Relaxed point defects in Tl2InGaTe4 (I-42m)

Each is one defect in a periodic cell, named by the atoms that it adds and removes. Nearby atoms may have rearranged, and its site needn't be the most stable one. Unless it was free, the lattice is the bulk crystal's, which may come from another functional.

In in place of one Te atom (Ga6In7Te23Tl12, charge +3), loosely relaxed in r2SCAN+rVV10:
48
Lattice="-8.4941 8.4941 0 8.4941 8.4941 0 4.247 4.247 -10.5645" pbc="T T T"
Tl 4.372 16.785 -10.551
Ga 0.108 17.012 -10.558
Te -1.381 9.991 -9.009
Te 7.052 9.971 -8.976
Te 1.498 6.966 -8.907
Te 1.473 15.456 -8.914
Te 2.746 11.251 -8.679
Te 5.768 14.178 -8.747
Te 2.602 19.561 -8.655
In 4.47 5.955 -8.111
In -0.01 8.493 -7.069
Tl 0.004 12.705 -7.107
Tl 8.341 12.727 -7.062
Ga 4.246 12.754 -7.069
Tl 4.348 16.769 -7.103
In -0.057 16.927 -7.104
Tl 4.177 8.911 -6.93
Ga -5.052 11.781 -6.33
Te 2.763 14.248 -5.463
Te 2.803 5.7 -5.441
Te -2.72 11.202 -5.368
Te 5.742 11.287 -5.417
Te 1.534 18.475 -5.32
Te 1.519 10.005 -5.241
Te -1.43 7.006 -5.133
Te 7.056 7.101 -5.067
Tl 0.11 4.36 -3.575
Tl -4.055 8.643 -3.612
In 4.255 12.822 -3.562
Ga 0.109 8.484 -3.544
In -4.048 12.868 -3.497
Tl 0.185 12.904 -3.532
Ga 0.122 17.059 -3.478
Tl 4.378 8.675 -3.423
Te 1.556 6.983 -1.896
Te -1.342 10.006 -1.923
Te 7.147 10.09 -1.882
Te 1.639 15.599 -1.876
Te -2.623 5.731 -1.741
Te -5.593 11.362 -1.69
Te 2.839 11.313 -1.642
Te -2.593 14.307 -1.601
In -0.526 16.413 -0.365
Tl -4.029 8.514 -0.175
Ga -4.112 4.302 -0.061
Tl 0.056 4.351 -0.014
In 0.02 8.433 -0.044
Tl 4.111 8.544 -0.021

In in place of one Te atom (Ga6In7Te23Tl12, charge -1), loosely relaxed in r2SCAN+rVV10:
48
Lattice="-8.4941 8.4941 0 8.4941 8.4941 0 4.247 4.247 -10.5645" pbc="T T T"
In -3.785 12.939 -10.523
Tl 4.181 17.116 -10.527
Te -1.468 9.937 -8.976
Te 7.103 10.169 -8.983
Te 1.547 7.054 -8.905
Te 1.323 15.478 -8.91
Te 2.729 11.296 -8.686
Te 5.738 14.258 -8.727
Te 2.914 19.836 -8.738
In 5.912 6.342 -8.572
In -0.076 8.418 -7.054
In 8.293 8.478 -7.056
Tl 8.701 12.704 -7.061
Ga -3.923 12.839 -7.12
Ga 4.266 12.794 -7.077
Tl 4.095 17.138 -7.053
Tl 4.178 8.675 -7.001
Tl -0.103 12.583 -7.021
Te 2.812 5.726 -5.456
Te 2.694 14.177 -5.469
Te 5.698 11.297 -5.42
Te -2.794 11.135 -5.298
Te 9.904 9.905 -5.208
Te 1.419 9.964 -5.217
Te -1.523 6.95 -5.145
Te 6.946 6.947 -5.085
In 4.142 4.194 -3.562
Tl -4.377 8.427 -3.559
Tl 0.006 4.177 -3.537
Ga -0.055 8.454 -3.537
Tl 4.24 8.503 -3.496
Tl -0.096 12.631 -3.488
In 4.116 12.691 -3.545
Ga -0.02 16.908 -3.475
Te 1.494 15.35 -1.965
Te 1.481 7.029 -1.9
Te -1.521 9.926 -1.88
Te 7.053 9.946 -1.883
Te -2.772 14.177 -1.755
Te -2.773 5.675 -1.745
Te 2.696 2.781 -1.583
Te 2.748 11.216 -1.571
Tl -4.27 8.392 -0.119
Ga -4.194 4.217 -0.027
Ga 4.235 4.301 -0.025
Tl 0.099 4.418 -0.031
In 0.025 8.52 -0.012
Tl 4.572 8.496 -0.026

In in place of one Te atom (Ga6In7Te23Tl12, charge -3), relaxed in r2SCAN+rVV10:
48
Lattice="-8.4941 8.4941 0 8.4941 8.4941 0 4.247 4.247 -10.5645" pbc="T T T"
In 4.571 4.671 -10.515
Tl 4.266 17.199 -10.505
Tl 0.047 12.949 -10.349
Te 7.081 10.221 -9.104
Te 1.477 7.034 -8.878
Te -1.435 10.019 -8.946
Te 1.619 15.62 -8.941
Te 5.746 14.241 -8.759
Te 11.409 11.45 -8.748
Te 2.753 11.273 -8.636
In -2.227 14.463 -8.581
In 7.953 8.132 -7.282
Tl 4.261 8.308 -7.181
Ga 4.469 4.537 -7.1
Tl 8.635 12.577 -7.144
Ga 4.287 12.784 -7.071
In -0.14 8.421 -7.024
Tl 4.038 17.134 -7.007
Tl -0.14 12.701 -6.802
Te 2.69 5.764 -5.363
Te 5.701 11.239 -5.444
Te 2.779 14.235 -5.449
Te 1.276 18.262 -5.415
Te -2.864 11.209 -5.338
Te 1.454 9.89 -5.218
Te -1.584 6.978 -5.098
Te -1.574 15.337 -4.907
Tl -0.032 4.078 -3.671
Tl 4.173 8.495 -3.645
In 4.143 4.233 -3.547
Ga -0.036 8.452 -3.526
In 4.191 12.692 -3.55
Ga 0.013 16.903 -3.513
Tl -4.354 8.526 -3.386
Tl -0.015 12.555 -3.439
Te 7.029 10.001 -2.002
Te 1.487 7.016 -1.891
Te -1.514 9.942 -1.881
Te 1.497 15.504 -1.853
Te -2.726 14.214 -1.783
Te -2.752 5.706 -1.731
Te 2.775 11.263 -1.564
Te 2.754 2.81 -1.548
Tl 0.037 4.21 -0.094
Tl 4.485 8.481 -0.141
Ga -4.191 4.287 0.001
In -0.008 8.469 -0.007
Ga -4.141 12.84 0.001

In in place of one Te atom (Ga6In7Te23Tl12, charge +2, atomic moments summing to 0.6 μB), relaxed in r2SCAN+rVV10:
48
Lattice="-8.4941 8.4941 0 8.4941 8.4941 0 4.247 4.247 -10.5645" pbc="T T T"
Ga 0.134 17.057 -10.557
Tl 4.325 8.614 -10.544
Te -1.413 10.011 -8.994
Te 7.076 9.994 -8.955
Te 1.45 7.009 -8.914
Te 1.523 15.508 -8.923
Te 5.789 14.225 -8.761
Te 2.767 11.24 -8.692
Te 11.168 11.176 -8.653
In 4.282 5.768 -8.254
Tl 0.038 12.724 -7.073
Ga 4.273 12.765 -7.093
Tl 4.328 16.811 -7.121
In -0.02 16.942 -7.095
In -0.059 8.503 -7.047
Tl 8.369 12.741 -7.026
Tl 4.192 8.826 -6.911
Ga -5.033 11.727 -6.26
Te 2.779 14.261 -5.493
Te 2.831 5.683 -5.423
Te 5.745 11.294 -5.433
Te -2.674 11.178 -5.32
Te 1.536 18.469 -5.259
Te 1.492 10.001 -5.236
Te -1.438 6.986 -5.108
Te 7.038 7.044 -5.141
Tl -4.072 8.623 -3.58
In 4.246 12.812 -3.585
Tl 0.143 4.325 -3.533
Ga 0.091 8.483 -3.523
In -4.057 12.813 -3.458
Tl 0.161 12.913 -3.53
Ga 0.077 17.025 -3.509
Tl 4.404 8.615 -3.45
Te 7.065 10.133 -1.977
Te 1.56 6.99 -1.882
Te -1.358 9.999 -1.891
Te 1.661 15.557 -1.93
Te -2.648 5.721 -1.738
Te 2.825 11.305 -1.661
Te -5.602 11.337 -1.605
Te -2.608 14.353 -1.645
In -0.498 16.468 -0.44
Ga -4.166 4.318 -0.071
Tl -4.031 8.482 -0.121
In 0.042 8.454 -0.028
Tl 4.183 8.562 -0.007
Tl 0.157 12.639 -0.034

In in place of one Te atom (Ga6In7Te23Tl12, charge -2, atomic moments summing to 0.4 μB), relaxed in r2SCAN+rVV10:
48
Lattice="-8.4941 8.4941 0 8.4941 8.4941 0 4.247 4.247 -10.5645" pbc="T T T"
Ga 0.097 17.07 -10.561
In -3.882 13.094 -10.546
Tl 4.284 17.192 -10.488
Tl 0.088 12.889 -10.433
Te -1.438 10.016 -8.959
Te 7.097 10.171 -9.036
Te 1.478 7.034 -8.889
Te 1.605 15.598 -8.935
Te 11.415 11.436 -8.752
Te 2.739 11.267 -8.664
Te 5.756 14.233 -8.738
In -2.333 14.597 -8.592
In 8.058 8.171 -7.221
Tl 4.169 8.457 -7.148
Tl 8.628 12.587 -7.119
Ga 4.275 12.773 -7.077
Ga -4.007 12.978 -7.09
In -0.141 8.419 -7.043
Tl 4.049 17.143 -7.002
Tl -0.126 12.699 -6.866
Te 2.758 14.205 -5.454
Te 2.733 5.749 -5.383
Te 5.675 11.239 -5.431
Te 1.289 18.274 -5.378
Te -2.838 11.207 -5.328
Te 1.422 9.921 -5.228
Te -1.576 6.963 -5.121
Te -1.597 15.356 -4.941
Tl -0.029 4.102 -3.674
Tl 4.167 8.491 -3.581
In 4.151 4.227 -3.534
Ga -0.047 8.434 -3.536
Tl -4.364 8.525 -3.453
In 4.176 12.697 -3.542
Ga -0.012 16.894 -3.507
Tl -0.022 12.623 -3.412
Te 7.027 9.986 -1.969
Te 1.472 6.995 -1.893
Te -1.496 9.931 -1.882
Te 1.514 15.462 -1.898
Te -2.729 14.211 -1.771
Te -2.751 5.705 -1.737
Te 2.775 11.249 -1.565
Te 2.756 2.791 -1.536
Tl 0.035 4.255 -0.1
Tl 4.495 8.493 -0.111
Ga -4.192 4.279 -0.009
In 0.018 8.476 -0.006

Tl in place of one In atom (Ga16In15Te64Tl33, charge -2), relaxed in r2SCAN+rVV10:
128
Lattice="-16.9881 0 0 0 -16.9881 0 -8.4941 -8.4941 14.0859" pbc="T T T"
Tl -0.231 -16.772 0.022
Ga -12.758 -12.764 0.006
Tl -8.471 -12.753 0.006
Tl -4.233 -8.518 0
Ga -4.219 -4.229 0
Tl -16.98 -3.967 0.035
Tl -13.034 -0.017 0.028
Te -2.727 -14.263 1.599
Te -11.256 -14.243 1.619
Te -11.267 -5.722 1.606
Te -2.741 -5.73 1.616
Te -14.225 -11.283 1.664
Te -5.693 -11.294 1.654
Te -14.235 -2.756 1.668
Te -5.704 -2.768 1.662
Te -6.987 -15.523 1.869
Te -9.972 -9.979 1.873
Te -1.457 -9.998 1.868
Te -15.516 -7.003 1.876
Te -7.005 -7.01 1.873
Te -9.984 -1.461 1.874
Te -15.327 -15.481 2.137
Te -1.511 -1.669 2.147
Ga -16.923 -17.056 3.514
Ga -8.482 -16.99 3.513
Tl -4.128 -17.044 3.487
Tl -16.924 -12.871 3.476
In -12.719 -12.764 3.527
Tl -8.507 -12.791 3.535
In -4.19 -12.791 3.509
Ga -16.978 -8.507 3.515
Tl -12.738 -8.458 3.511
Ga -8.489 -8.495 3.511
Tl -4.193 -8.5 3.53
In -4.214 -4.265 3.528
In -12.735 -4.246 3.514
Tl -8.545 -4.247 3.505
Tl -12.715 -16.945 3.56
Tl -17.002 -4.286 3.572
Te -6.998 -18.481 5.141
Te -15.489 -9.991 5.143
Te -7 -9.986 5.129
Te -15.455 -18.514 5.214
Te -18.436 -15.542 5.18
Te -9.936 -15.497 5.184
Te -18.471 -7.051 5.184
Te -9.973 -7.015 5.157
Te -19.758 -19.783 5.44
Te -11.259 -19.724 5.365
Te -14.188 -14.221 5.432
Te -5.707 -14.233 5.383
Te -19.732 -11.274 5.381
Te -11.25 -11.259 5.398
Te -14.236 -5.724 5.368
Te -5.724 -5.738 5.397
Tl -16.93 -21.214 7.033
Tl -8.448 -21.199 7.03
Tl -12.76 -17.038 7.028
In -8.456 -16.993 7.039
Tl -4.273 -16.999 6.998
Tl -16.973 -12.716 6.988
Ga -4.236 -12.742 7.024
In -16.968 -8.526 7.039
Tl -12.775 -8.543 7.036
In -8.479 -8.502 7.027
Ga -12.731 -4.243 7.003
In -16.961 -17.012 7.05
Ga -12.727 -12.75 7.062
Tl -8.482 -12.722 7.08
Tl -21.246 -8.515 7.076
Ga -21.229 -4.263 7.066
Te -11.263 -5.718 8.616
Te -14.218 -19.752 8.688
Te -5.722 -19.761 8.712
Te -19.737 -14.235 8.662
Te -11.225 -14.221 8.692
Te -14.214 -11.263 8.706
Te -5.701 -11.282 8.676
Te -19.753 -5.761 8.696
Te -18.468 -18.475 8.935
Te -9.973 -18.446 8.91
Te -15.499 -15.503 8.934
Te -6.99 -15.508 8.922
Te -18.456 -9.991 8.922
Te -9.97 -9.983 8.884
Te -15.512 -7.01 8.908
Te -6.994 -7.01 8.879
Tl -8.514 -21.267 10.494
In -12.713 -21.249 10.532
Tl -21.219 -16.961 10.543
Tl -17.009 -12.754 10.538
Tl -12.693 -8.468 10.498
In -21.244 -21.271 10.569
Tl -17.031 -21.287 10.561
Ga -16.983 -16.99 10.569
Ga -8.491 -16.976 10.565
Tl -12.688 -16.933 10.554
In -21.211 -12.756 10.56
In -12.698 -12.722 10.563
Tl -8.43 -12.675 10.6
Tl -21.288 -8.556 10.599
Ga -16.99 -8.49 10.562
Ga -8.524 -8.451 10.572
Te -10.168 -23.799 11.802
Te -23.983 -9.986 12.067
Te -18.486 -24.019 12.214
Te -24.01 -18.476 12.198
Te -15.494 -18.477 12.189
Te -18.463 -15.514 12.226
Te -9.955 -15.481 12.212
Te -15.491 -9.961 12.193
Te -22.752 -22.726 12.448
Te -14.214 -22.714 12.429
Te -11.247 -19.754 12.43
Te -22.728 -14.201 12.442
Te -14.196 -14.199 12.442
Te -19.771 -11.237 12.444
Te -11.247 -11.215 12.443
Te -19.774 -19.771 12.452
Tl -8.491 -21.321 14.034
Tl -12.686 -8.496 14.039
Ga -12.716 -21.251 14.068
Tl -21.305 -17.012 14.073
In -16.97 -17.003 14.083
In -8.493 -16.978 14.081
Ga -21.254 -12.717 14.082
Tl -16.965 -12.674 14.064
In -16.988 -8.495 14.08
